Relaxed structures: Fd-3m Ge(100) on F-43m GaSb(100)

5 cells of Ge(100) on 4 of GaSb(100), with [01-3] along [01-1]; the film is strained by −3.4% and −3.4% in the plane and +3.1% along its normal. The learned potential PET-MAD placed the film on the substrate, for up to three pairs of terminations. DFT then relaxed up to 6 Å on each side of the interface, with the rest of the substrate held and the rest of the film rigid, and the same atoms of each slab alone.

The strained slab of Fd-3m Ge(100) alone (Ge80H10), relaxed in r2SCAN+rVV10:
90
Lattice="0 8.6404 0 -8.6404 0 0 0 0 38.4" pbc="T T F"
Ge -7.133 1.987 7.807
Ge -8.084 6.877 7.78
Ge -4.031 0.496 7.909
Ge -0.659 3.103 8.537
Ge -5.994 5.785 8.612
Ge -7.667 0.117 9.395
Ge -2.457 1.688 9.39
Ge -6.039 3.504 9.441
Ge -0.615 5.386 9.397
Ge -4.197 7.207 9.419
Ge -4.175 2.746 10.818
Ge -2.478 6.147 10.811
Ge -0.755 0.85 10.934
Ge -7.673 4.427 11.027
Ge -5.968 8.009 10.957
Ge -3.334 4.451 12.329
Ge -5.022 1.057 12.371
Ge -8.559 2.636 12.377
Ge -6.782 6.213 12.386
Ge -1.653 7.817 12.384
Ge -3.342 0.118 13.821
Ge -6.798 1.846 13.821
Ge -1.614 3.574 13.821
Ge -5.07 5.302 13.821
Ge -8.526 7.03 13.821
Ge -7.662 0.118 15.28
Ge -2.478 1.846 15.28
Ge -5.934 3.574 15.28
Ge -0.75 5.302 15.28
Ge -4.206 7.03 15.28
Ge -0.75 0.982 16.739
Ge -4.206 2.71 16.739
Ge -7.662 4.438 16.739
Ge -2.478 6.166 16.739
Ge -5.934 7.894 16.739
Ge -5.07 0.982 18.198
Ge -8.526 2.71 18.198
Ge -3.342 4.438 18.198
Ge -6.798 6.166 18.198
Ge -1.614 7.894 18.198
Ge -3.342 0.118 19.657
Ge -6.798 1.846 19.657
Ge -1.614 3.574 19.657
Ge -5.07 5.302 19.657
Ge -8.526 7.03 19.657
Ge -7.662 0.118 21.115
Ge -2.478 1.846 21.115
Ge -5.934 3.574 21.115
Ge -0.75 5.302 21.115
Ge -4.206 7.03 21.115
Ge -0.75 0.982 22.574
Ge -4.206 2.71 22.574
Ge -7.662 4.438 22.574
Ge -2.478 6.166 22.574
Ge -5.934 7.894 22.574
Ge -5.07 0.982 24.033
Ge -8.526 2.71 24.033
Ge -3.342 4.438 24.033
Ge -6.798 6.166 24.033
Ge -1.614 7.894 24.033
Ge -3.343 0.114 25.49
Ge -6.799 1.842 25.49
Ge -1.615 3.57 25.49
Ge -5.071 5.298 25.49
Ge -8.527 7.026 25.49
Ge -7.661 0.112 26.948
Ge -2.477 1.84 26.948
Ge -5.933 3.568 26.948
Ge -0.748 5.296 26.948
Ge -4.205 7.024 26.948
Ge -0.749 0.973 28.398
Ge -4.205 2.701 28.398
Ge -7.662 4.429 28.398
Ge -2.477 6.158 28.398
Ge -5.934 7.886 28.398
Ge -5.079 0.976 29.82
Ge -8.535 2.704 29.82
Ge -3.351 4.432 29.82
Ge -6.807 6.16 29.82
Ge -1.623 7.888 29.82
H -4.034 0.457 30.786
H -6.133 1.515 30.762
H -7.49 2.185 30.786
H -0.948 3.243 30.762
H -2.306 3.913 30.786
H -4.405 4.971 30.762
H -5.762 5.641 30.786
H -7.861 6.699 30.762
H -0.578 7.369 30.786
H -2.676 8.427 30.762

The interface (Ga32Ge80H10Sb32), relaxed in r2SCAN+rVV10:
154
Lattice="0 8.6404 0 -8.6404 0 0 0 0 64" pbc="T T F"
Sb -2.249 0.001 7.764
Sb -6.569 4.321 7.764
Ga -6.476 2.728 9.749
Ga -2.156 7.048 9.749
Ga -2.153 1.584 9.752
Ga -6.473 5.904 9.752
Sb -8.637 2.159 11.173
Sb -4.316 2.17 11.169
Sb -8.636 6.491 11.169
Sb -4.317 6.479 11.173
Ga -8.618 0.004 12.724
Ga -4.343 0.006 12.713
Ga -4.298 4.324 12.724
Ga -0.023 4.326 12.713
Sb -6.48 0 14.253
Sb -2.16 0 14.253
Sb -6.48 4.32 14.253
Sb -2.16 4.32 14.253
Ga -6.48 2.16 15.78
Ga -2.16 2.16 15.78
Ga -6.48 6.48 15.78
Ga -2.16 6.48 15.78
Sb -4.32 2.16 17.308
Sb 0 2.16 17.308
Sb -4.32 6.48 17.308
Sb 0 6.48 17.308
Ga -4.32 0 18.835
Ga 0 0 18.835
Ga -4.32 4.32 18.835
Ga 0 4.32 18.835
Sb -6.48 0 20.363
Sb -2.16 0 20.363
Sb -6.48 4.32 20.363
Sb -2.16 4.32 20.363
Ga -6.48 2.16 21.89
Ga -2.16 2.16 21.89
Ga -6.48 6.48 21.89
Ga -2.16 6.48 21.89
Sb -4.32 2.16 23.418
Sb 0 2.16 23.418
Sb -4.32 6.48 23.418
Sb 0 6.48 23.418
Ga -4.32 0 24.945
Ga 0 0 24.945
Ga -4.32 4.32 24.945
Ga 0 4.32 24.945
Sb -6.48 0 26.472
Sb -2.16 0 26.472
Sb -6.48 4.32 26.472
Sb -2.16 4.32 26.472
Ga -1.995 2.165 27.968
Ga -2.265 6.44 28.009
Ga -6.639 6.538 28.01
Ga -6.483 2.142 28.067
Sb -4.133 2.103 29.445
Sb -4.456 6.502 29.48
Sb -0.148 6.376 29.583
Sb -8.598 2.149 29.682
Ga -4.04 8.631 30.978
Ga -7.865 4.337 31.088
Ga -0.318 8.514 31.131
Sb -3.119 3.818 31.441
Ga -5.468 4.925 31.453
Sb -6.45 8.574 32.147
Ge -2.134 0.054 33.079
Ge -5.466 6.445 33.406
Ge -3.245 2.278 33.54
Ge -8.433 3.98 33.464
Ge -7.258 1.753 33.822
Ge -3.523 7.242 34.679
Ge -0.232 0.332 34.93
Ge -1.746 3.625 34.902
Ge -7.041 5.412 34.906
Ge -5.187 2.048 35.016
Ge -2.634 5.501 36.187
Ge -4.407 0.195 36.332
Ge -7.935 7.175 36.288
Ge -6.027 3.822 36.418
Ge -0.983 1.998 36.489
Ge -2.735 1.112 37.84
Ge -7.796 2.882 37.806
Ge -4.295 4.668 37.802
Ge -0.971 6.32 37.779
Ge -6.173 8.025 37.77
Ge -6.995 1.142 39.248
Ge -3.538 2.87 39.248
Ge -0.082 4.598 39.248
Ge -5.266 6.326 39.248
Ge -1.81 8.054 39.248
Ge -0.082 0.278 40.707
Ge -5.266 2.006 40.707
Ge -1.81 3.734 40.707
Ge -6.995 5.462 40.707
Ge -3.538 7.19 40.707
Ge -4.402 0.278 42.166
Ge -0.946 2.006 42.166
Ge -6.13 3.734 42.166
Ge -2.674 5.462 42.166
Ge -7.859 7.19 42.166
Ge -2.674 1.142 43.624
Ge -7.859 2.87 43.624
Ge -4.402 4.598 43.624
Ge -0.946 6.326 43.624
Ge -6.13 8.054 43.624
Ge -6.995 1.142 45.083
Ge -3.538 2.87 45.083
Ge -0.082 4.598 45.083
Ge -5.266 6.326 45.083
Ge -1.81 8.054 45.083
Ge -0.082 0.278 46.542
Ge -5.266 2.006 46.542
Ge -1.81 3.734 46.542
Ge -6.995 5.462 46.542
Ge -3.538 7.19 46.542
Ge -4.402 0.278 48.001
Ge -0.946 2.006 48.001
Ge -6.13 3.734 48.001
Ge -2.674 5.462 48.001
Ge -7.859 7.19 48.001
Ge -2.674 1.142 49.46
Ge -7.859 2.87 49.46
Ge -4.402 4.598 49.46
Ge -0.946 6.326 49.46
Ge -6.13 8.054 49.46
Ge -6.991 1.143 50.917
Ge -3.535 2.871 50.917
Ge -0.079 4.599 50.917
Ge -5.263 6.327 50.917
Ge -1.806 8.055 50.917
Ge -0.076 0.276 52.374
Ge -5.261 2.004 52.374
Ge -1.804 3.732 52.374
Ge -6.989 5.46 52.374
Ge -3.532 7.189 52.374
Ge -4.394 0.277 53.824
Ge -0.938 2.005 53.824
Ge -6.122 3.733 53.824
Ge -2.666 5.461 53.824
Ge -7.85 7.189 53.824
Ge -2.668 1.15 55.246
Ge -7.853 2.878 55.246
Ge -4.396 4.607 55.246
Ge -0.94 6.335 55.246
Ge -6.125 8.063 55.246
H -2.15 0.106 56.212
H -6.663 0.476 56.189
H -7.334 1.834 56.212
H -3.207 2.204 56.189
H -3.878 3.562 56.212
H -8.391 3.932 56.189
H -0.421 5.29 56.212
H -4.935 5.66 56.189
H -5.606 7.018 56.212
H -1.479 7.388 56.189
